Relaxed surfaces of CsMgCl3 (P63/mmc)

Miller indices refer to the conventional cell with roughly a = 7.3 Å, c = 6.2 Å. A slab's termination, or an adsorbate's site, needn't be the most stable one. Unless it was free, the lattice is the bulk crystal's, which may come from another functional.

A (10-10) slab (12 Cl, 4 Cs and 4 Mg atoms), relaxed in r2SCAN:
20
Lattice="6.1817 0 0 0 7.3032 0 0 0 26.9213" pbc="T T F"
Cl 1.545 3.652 8.326
Cs 1.545 0 8.435
Cl 4.636 1.922 9.305
Cl 4.636 5.382 9.305
Mg 3.099 3.652 10.249
Mg 6.174 3.652 10.249
Cl 1.545 1.957 11.288
Cl 1.545 5.346 11.288
Cl 4.636 3.652 12.23
Cs 4.636 0 12.428
Cs 1.545 3.652 14.493
Cl 1.545 0 14.691
Cl 4.636 1.695 15.633
Cl 4.636 5.608 15.633
Mg 0.008 0 16.672
Mg 3.083 0 16.672
Cl 1.545 1.73 17.616
Cl 1.545 5.573 17.616
Cs 4.636 3.652 18.487
Cl 4.636 0 18.596

A (21-30) slab (30 Cl, 10 Cs and 10 Mg atoms), relaxed in r2SCAN:
50
Lattice="6.1817 0 0 0 19.3225 0 0 0 29.6589" pbc="T T F"
Cl 1.545 14.534 8.231
Cl 4.636 12.535 8.636
Cs 1.545 17.823 9.4
Cl 4.636 15.82 9.72
Mg 0.001 13.859 9.975
Mg 3.09 13.859 9.975
Cl 1.545 11.894 10.494
Cl 1.545 2.064 10.578
Cl 4.636 0.119 10.892
Cs 4.636 10.044 10.941
Cl 1.545 15.12 11.57
Cs 1.545 5.307 11.895
Cl 4.636 13.261 11.951
Cl 4.636 3.36 12.1
Mg 3.097 1.373 12.375
Mg 6.175 1.373 12.375
Cl 1.545 18.77 12.771
Cl 1.545 8.881 12.951
Cs 4.636 16.585 13.22
Cl 4.636 6.996 13.33
Cl 1.545 2.624 13.943
Cs 1.545 12.583 13.973
Cl 4.636 0.717 14.236
Cl 4.636 10.208 14.442
Mg 0 8.281 14.829
Mg 3.091 8.281 14.829
Cl 1.545 6.354 15.217
Cl 1.545 15.845 15.423
Cs 4.636 3.979 15.686
Cl 4.636 13.939 15.716
Cl 1.545 9.566 16.328
Cs 1.545 19.3 16.438
Cl 4.636 7.681 16.708
Cl 4.636 17.114 16.888
Mg 0.007 15.189 17.284
Mg 3.084 15.189 17.284
Cl 1.545 13.203 17.559
Cl 1.545 3.301 17.708
Cs 4.636 11.256 17.764
Cl 4.636 1.442 18.089
Cs 1.545 6.519 18.718
Cl 1.545 16.443 18.767
Cl 4.636 14.498 19.08
Cl 4.636 4.668 19.165
Mg 3.092 2.704 19.684
Mg 6.181 2.704 19.684
Cl 1.545 0.742 19.939
Cs 4.636 18.062 20.259
Cl 1.545 4.027 21.023
Cl 4.636 2.028 21.428

A (11-20) slab (18 Cl, 6 Cs and 6 Mg atoms), relaxed in r2SCAN:
30
Lattice="6.1817 0 0 0 12.6495 0 0 0 27.0896" pbc="T T F"
Cl 1.545 1.018 8.243
Cl 4.636 11.632 8.243
Mg 0 0 9.818
Mg 3.091 0 9.818
Cl 4.636 2.005 9.952
Cl 1.545 10.644 9.952
Cs 1.545 3.926 10.056
Cs 4.636 8.724 10.056
Cl 1.545 0.938 11.633
Cl 4.636 11.711 11.633
Cl 4.636 5.366 11.821
Cl 1.545 7.284 11.821
Cs 4.636 2.015 13.545
Cl 1.545 4.36 13.545
Mg 0 6.325 13.545
Mg 3.091 6.325 13.545
Cl 4.636 8.289 13.545
Cs 1.545 10.634 13.545
Cl 4.636 5.366 15.268
Cl 1.545 7.284 15.268
Cl 1.545 0.938 15.457
Cl 4.636 11.711 15.457
Cs 1.545 3.926 17.033
Cs 4.636 8.724 17.033
Cl 4.636 2.005 17.137
Cl 1.545 10.644 17.137
Mg 0 0 17.271
Mg 3.091 0 17.271
Cl 1.545 1.018 18.847
Cl 4.636 11.632 18.847

A (11-21) slab (24 Cl, 8 Cs and 8 Mg atoms), relaxed in r2SCAN with the first 15 atoms held:
40
Lattice="9.5682 0 0 1.2066 9.4918 0 0 0 28.8506" pbc="T T F"
Mg 9.985 8.796 12.12
Cl 7.686 8.081 12.8
Cl 8.476 1.659 12.906
Cs 4.202 6.511 12.906
Cl 2.205 3.253 13.012
Mg 1.207 1.063 13.692
Cl 1.415 8.365 14.373
Cl 3.505 0.467 14.478
Cs 8.986 5.106 14.478
Cl 5.502 3.536 14.584
Mg 3.204 2.822 15.264
Cl 0.905 2.108 15.945
Cs 6.989 0.538 16.05
Cl 2.902 5.177 16.05
Cl 6.199 6.771 16.156
Cl 6.611 2.861 8.318
Cl 8.33 5.927 8.374
Cs 2.203 7.421 8.51
Mg 6.058 4.963 9.149
Cl 3.704 4.55 9.471
Cl 5.655 7.465 9.653
Cs 9.745 3.099 9.912
Cl 9.047 9.193 9.882
Mg 7.954 7.046 10.516
Cs 5.068 1.616 11.255
Cl 1.53 0.033 11.414
Cl 7.015 4.858 11.4
Cl 10.292 6.418 11.404
Mg 5.207 4.568 16.886
Cl 4.163 2.38 17.505
Cs 3.493 8.555 17.533
Cl 7.535 4.02 17.648
Cl 9.575 7.095 17.608
Mg 7.183 6.338 18.484
Cs 1.229 3.814 19.064
Cl 4.905 5.656 19.091
Cl 6.968 8.768 19.122
Mg 9.195 8.211 19.709
Cl 9.602 0.296 19.993
Cl 8.529 6.144 20.647
